Relaxed structures: Fm-3m MgS(100) on R3m GeTe(11-20)

10 cells of MgS(100) on 5 of GeTe(11-20), with [010] along [4-40-1]; the film is strained by +0.4% and −3.8% in the plane and +1.2% along its normal. The learned potential PET-MAD placed the film on the substrate, for up to three pairs of terminations. DFT then relaxed up to 6 Å on each side of the interface, with the rest of the substrate held and the rest of the film rigid, and the same atoms of each slab alone.

The interface (55 Ge, 70 Mg, 70 S and 55 Te atoms), relaxed in r2SCAN+rVV10:
250
Lattice="-8.358 6.0019 0 -4.8815 -12.0039 0 0 0 53.76" pbc="T T F"
Te -5.096 -9.243 6.929
Te -9.135 -3.241 6.929
Te -4.815 -3.241 6.929
Te -8.854 2.761 6.929
Te -4.534 2.761 6.929
Ge -9.22 -5.934 7.199
Ge -4.9 -5.934 7.199
Ge -8.939 0.068 7.199
Ge -4.619 0.068 7.199
Ge -0.3 0.068 7.199
Ge -7.121 -9.067 8.809
Ge -11.16 -3.065 8.809
Ge -6.84 -3.065 8.809
Ge -2.521 -3.065 8.809
Ge -6.559 2.937 8.809
Te -11.437 -6.221 9.002
Te -7.117 -6.221 9.002
Te -2.798 -6.221 9.002
Te -6.836 -0.219 9.002
Te -2.517 -0.219 9.002
Te -5.059 -9.209 11.196
Te -9.098 -3.207 11.196
Te -4.778 -3.207 11.196
Te -8.817 2.794 11.196
Te -4.497 2.794 11.196
Ge -4.968 -11.926 11.275
Ge -9.007 -5.924 11.275
Ge -4.687 -5.924 11.275
Ge -8.726 0.078 11.275
Ge -4.406 0.078 11.275
Ge -6.919 -9.016 13.259
Te -11.387 -6.209 13.259
Te -7.068 -6.209 13.259
Te -2.748 -6.209 13.259
Ge -10.958 -3.014 13.259
Ge -6.638 -3.014 13.259
Ge -2.319 -3.014 13.259
Te -6.787 -0.207 13.259
Te -2.467 -0.207 13.259
Ge -6.358 2.988 13.259
Te -5.049 -9.21 15.348
Ge -8.939 -6.015 15.348
Ge -4.619 -6.015 15.348
Te -9.087 -3.208 15.348
Te -4.768 -3.208 15.348
Ge -8.658 -0.013 15.348
Ge -4.338 -0.013 15.348
Ge -0.019 -0.013 15.348
Te -8.806 2.794 15.348
Te -4.487 2.794 15.348
Ge -6.919 -9.016 17.436
Te -11.387 -6.209 17.436
Te -7.068 -6.209 17.436
Te -2.748 -6.209 17.436
Ge -10.958 -3.014 17.436
Ge -6.638 -3.014 17.436
Ge -2.319 -3.014 17.436
Te -6.787 -0.207 17.436
Te -2.467 -0.207 17.436
Ge -6.358 2.988 17.436
Te -5.049 -9.21 19.524
Ge -8.939 -6.015 19.524
Ge -4.619 -6.015 19.524
Te -9.087 -3.208 19.524
Te -4.768 -3.208 19.524
Ge -8.658 -0.013 19.524
Ge -4.338 -0.013 19.524
Ge -0.019 -0.013 19.524
Te -8.806 2.794 19.524
Te -4.487 2.794 19.524
Ge -6.919 -9.016 21.613
Te -11.387 -6.209 21.613
Te -7.068 -6.209 21.613
Te -2.748 -6.209 21.613
Ge -10.958 -3.014 21.613
Ge -6.638 -3.014 21.613
Ge -2.319 -3.014 21.613
Te -6.787 -0.207 21.613
Te -2.467 -0.207 21.613
Ge -6.358 2.988 21.613
Ge -4.961 -11.915 23.606
Ge -9.026 -5.909 23.586
Ge -4.711 -5.937 23.585
Ge -8.731 0.049 23.59
Ge -4.39 0.068 23.615
Te -5.045 -9.215 23.663
Te -9.107 -3.207 23.662
Te -4.803 -3.216 23.68
Te -8.834 2.781 23.682
Te -4.485 2.782 23.676
Te -6.889 -0.208 25.836
Te -11.361 -6.208 25.906
Te -7.143 -6.199 25.936
Te -2.921 -6.195 25.916
Ge -2.48 -3.068 25.853
Ge -6.867 -3.047 25.906
Te -2.462 -0.217 25.858
Ge -6.526 2.933 25.921
Ge -7.135 -9.071 25.975
Ge -11.224 -3.058 25.997
Ge -4.604 0.047 27.663
Ge -8.986 0.084 27.66
Ge -0.251 0.07 27.718
Te -8.88 2.769 27.732
Te -5.052 -9.253 27.846
Ge -9.212 -5.855 27.787
Ge -4.98 -5.82 27.766
Te -9.173 -3.179 27.841
Te -4.926 -3.141 27.799
Te -4.481 2.731 27.776
S -3.137 -7.474 30.948
S -10.833 -5.122 30.938
S -7.986 -0.865 30.922
S -4.518 -0.284 30.911
Mg -4.557 -9.573 31.046
S -6.668 -8.082 31.011
S -7.304 -4.527 30.951
Mg -9.412 -2.997 30.983
Mg -5.901 -2.428 31.028
S -1.07 0.288 30.956
Mg -5.225 -6.011 31.141
S -3.786 -3.919 31.061
S -5.261 3.318 31.128
Mg -8.735 -6.596 31.162
Mg -2.428 -1.817 31.19
Mg -10.085 0.599 31.205
Mg -6.617 1.217 31.218
Mg -3.155 1.831 31.163
S -8.695 2.704 31.162
Mg -7.328 4.805 31.223
S -4.539 -9.594 33.645
Mg -6.632 -8.09 33.624
Mg -3.138 -7.507 33.604
Mg -10.806 -5.078 33.614
Mg -7.316 -4.491 33.599
Mg -3.831 -3.904 33.645
S -9.405 -2.996 33.62
S -5.921 -2.394 33.637
Mg -8.006 -0.914 33.62
Mg -1.05 0.318 33.645
S -8.72 -6.577 33.703
S -5.228 -6.001 33.69
S -2.451 -1.781 33.71
Mg -4.53 -0.303 33.652
S -10.092 0.582 33.721
S -6.607 1.181 33.725
S -3.137 1.797 33.694
Mg -8.706 2.704 33.694
Mg -5.233 3.318 33.677
S -7.327 4.834 33.733
Mg -4.534 -9.598 36.298
S -6.624 -8.097 36.298
S -3.14 -7.497 36.298
Mg -8.713 -6.597 36.298
Mg -5.23 -5.997 36.298
S -10.803 -5.096 36.298
S -7.319 -4.496 36.298
S -3.835 -3.896 36.298
Mg -9.409 -2.996 36.298
Mg -5.925 -2.395 36.298
Mg -2.441 -1.795 36.298
S -8.014 -0.895 36.298
S -4.531 -0.295 36.298
S -1.047 0.306 36.298
Mg -10.104 0.606 36.298
Mg -6.62 1.206 36.298
Mg -3.136 1.806 36.298
S -8.71 2.706 36.298
S -5.226 3.307 36.298
Mg -7.316 4.807 36.298
S -4.534 -9.598 38.92
Mg -6.624 -8.097 38.92
Mg -3.14 -7.497 38.92
S -8.713 -6.597 38.92
S -5.23 -5.997 38.92
Mg -10.803 -5.096 38.92
Mg -7.319 -4.496 38.92
Mg -3.835 -3.896 38.92
S -9.409 -2.996 38.92
S -5.925 -2.395 38.92
S -2.441 -1.795 38.92
Mg -8.014 -0.895 38.92
Mg -4.531 -0.295 38.92
Mg -1.047 0.306 38.92
S -10.104 0.606 38.92
S -6.62 1.206 38.92
S -3.136 1.806 38.92
Mg -8.71 2.706 38.92
Mg -5.226 3.307 38.92
S -7.316 4.807 38.92
Mg -4.534 -9.598 41.542
S -6.624 -8.097 41.542
S -3.14 -7.497 41.542
Mg -8.713 -6.597 41.542
Mg -5.23 -5.997 41.542
S -10.803 -5.096 41.542
S -7.319 -4.496 41.542
S -3.835 -3.896 41.542
Mg -9.409 -2.996 41.542
Mg -5.925 -2.395 41.542
Mg -2.441 -1.795 41.542
S -8.014 -0.895 41.542
S -4.531 -0.295 41.542
S -1.047 0.306 41.542
Mg -10.104 0.606 41.542
Mg -6.62 1.206 41.542
Mg -3.136 1.806 41.542
S -8.71 2.706 41.542
S -5.226 3.307 41.542
Mg -7.316 4.807 41.542
S -4.535 -9.601 44.13
S -8.713 -6.6 44.13
S -5.23 -6 44.13
S -9.409 -2.999 44.13
S -5.925 -2.398 44.13
S -2.441 -1.798 44.13
S -10.104 0.603 44.13
S -6.62 1.203 44.13
S -3.137 1.803 44.13
S -7.316 4.804 44.13
Mg -6.625 -8.099 44.216
Mg -3.141 -7.499 44.216
Mg -10.804 -5.098 44.216
Mg -7.32 -4.498 44.216
Mg -3.836 -3.898 44.216
Mg -8.015 -0.897 44.216
Mg -4.532 -0.297 44.216
Mg -1.048 0.303 44.216
Mg -8.711 2.704 44.216
Mg -5.227 3.304 44.216
Mg -4.537 -9.6 46.656
Mg -8.716 -6.599 46.656
Mg -5.232 -5.999 46.656
Mg -9.411 -2.998 46.656
Mg -5.928 -2.398 46.656
Mg -2.444 -1.797 46.656
Mg -10.107 0.603 46.656
Mg -6.623 1.204 46.656
Mg -3.139 1.804 46.656
Mg -7.318 4.805 46.656
S -6.625 -8.102 46.85
S -3.141 -7.502 46.85
S -10.803 -5.101 46.85
S -7.32 -4.501 46.85
S -3.836 -3.901 46.85
S -8.015 -0.9 46.85
S -4.531 -0.299 46.85
S -1.048 0.301 46.85
S -8.71 2.702 46.85
S -5.227 3.302 46.85

The strained slab of Fm-3m MgS(100) alone (70 Mg and 70 S atoms), relaxed in r2SCAN+rVV10:
140
Lattice="-8.358 6.0019 0 -4.8815 -12.0039 0 0 0 30.24" pbc="T T F"
S -6.622 -8.092 7.181
S -3.138 -7.492 7.181
S -10.801 -5.091 7.181
S -7.317 -4.491 7.181
S -3.833 -3.891 7.181
S -8.013 -0.89 7.181
S -4.529 -0.289 7.181
S -1.045 0.311 7.181
S -8.708 2.712 7.181
S -5.224 3.312 7.181
Mg -4.533 -9.592 7.375
Mg -8.712 -6.591 7.375
Mg -5.228 -5.991 7.375
Mg -9.407 -2.99 7.375
Mg -5.923 -2.39 7.375
Mg -2.44 -1.79 7.375
Mg -10.102 0.611 7.375
Mg -6.619 1.211 7.375
Mg -3.135 1.811 7.375
Mg -7.314 4.812 7.375
Mg -6.622 -8.091 9.83
Mg -3.138 -7.491 9.83
Mg -10.801 -5.09 9.83
Mg -7.317 -4.49 9.83
Mg -3.833 -3.89 9.83
Mg -8.012 -0.889 9.83
Mg -4.529 -0.289 9.83
Mg -1.045 0.311 9.83
Mg -8.708 2.712 9.83
Mg -5.224 3.312 9.829
S -4.532 -9.592 9.896
S -8.711 -6.591 9.896
S -5.227 -5.991 9.896
S -9.406 -2.99 9.896
S -5.923 -2.389 9.896
S -2.439 -1.789 9.896
S -10.102 0.611 9.896
S -6.618 1.212 9.896
S -3.134 1.812 9.896
S -7.313 4.813 9.896
Mg -4.532 -9.59 12.499
S -6.621 -8.09 12.499
S -3.138 -7.49 12.499
Mg -8.711 -6.59 12.499
Mg -5.227 -5.989 12.499
S -10.8 -5.089 12.499
S -7.316 -4.489 12.499
S -3.833 -3.889 12.499
Mg -9.406 -2.988 12.499
Mg -5.922 -2.388 12.499
Mg -2.439 -1.788 12.499
S -8.012 -0.888 12.499
S -4.528 -0.287 12.499
S -1.044 0.313 12.499
Mg -10.101 0.613 12.499
Mg -6.618 1.213 12.499
Mg -3.134 1.813 12.499
S -8.707 2.714 12.499
S -5.223 3.314 12.499
Mg -7.313 4.814 12.499
S -4.532 -9.59 15.121
Mg -6.621 -8.09 15.121
Mg -3.138 -7.49 15.121
S -8.711 -6.59 15.121
S -5.227 -5.989 15.121
Mg -10.8 -5.089 15.121
Mg -7.316 -4.489 15.121
Mg -3.833 -3.889 15.121
S -9.406 -2.988 15.121
S -5.922 -2.388 15.121
S -2.439 -1.788 15.121
Mg -8.012 -0.888 15.121
Mg -4.528 -0.287 15.121
Mg -1.044 0.313 15.121
S -10.101 0.613 15.121
S -6.618 1.213 15.121
S -3.134 1.813 15.121
Mg -8.707 2.714 15.121
Mg -5.223 3.314 15.121
S -7.313 4.814 15.121
Mg -4.532 -9.59 17.743
S -6.621 -8.09 17.743
S -3.138 -7.49 17.743
Mg -8.711 -6.59 17.743
Mg -5.227 -5.989 17.743
S -10.8 -5.089 17.743
S -7.316 -4.489 17.743
S -3.833 -3.889 17.743
Mg -9.406 -2.988 17.743
Mg -5.922 -2.388 17.743
Mg -2.439 -1.788 17.743
S -8.012 -0.888 17.743
S -4.528 -0.287 17.743
S -1.044 0.313 17.743
Mg -10.101 0.613 17.743
Mg -6.618 1.213 17.743
Mg -3.134 1.813 17.743
S -8.707 2.714 17.743
S -5.223 3.314 17.743
Mg -7.313 4.814 17.743
S -4.532 -9.594 20.331
S -8.711 -6.593 20.331
S -5.227 -5.992 20.331
S -9.406 -2.991 20.331
S -5.923 -2.391 20.331
S -2.439 -1.791 20.331
S -10.101 0.61 20.331
S -6.618 1.21 20.331
S -3.134 1.81 20.331
S -7.313 4.811 20.331
Mg -6.622 -8.092 20.417
Mg -3.138 -7.492 20.417
Mg -10.801 -5.091 20.417
Mg -7.317 -4.491 20.417
Mg -3.834 -3.891 20.417
Mg -8.013 -0.89 20.417
Mg -4.529 -0.29 20.417
Mg -1.045 0.31 20.417
Mg -8.708 2.711 20.417
Mg -5.224 3.312 20.417
Mg -4.534 -9.593 22.858
Mg -8.713 -6.592 22.858
Mg -5.23 -5.992 22.858
Mg -9.409 -2.991 22.858
Mg -5.925 -2.39 22.858
Mg -2.441 -1.79 22.858
Mg -10.104 0.611 22.858
Mg -6.62 1.211 22.858
Mg -3.137 1.811 22.858
Mg -7.316 4.812 22.858
S -6.622 -8.095 23.051
S -3.138 -7.494 23.051
S -10.801 -5.094 23.051
S -7.317 -4.494 23.051
S -3.833 -3.893 23.051
S -8.012 -0.892 23.051
S -4.529 -0.292 23.051
S -1.045 0.308 23.051
S -8.708 2.709 23.051
S -5.224 3.309 23.051
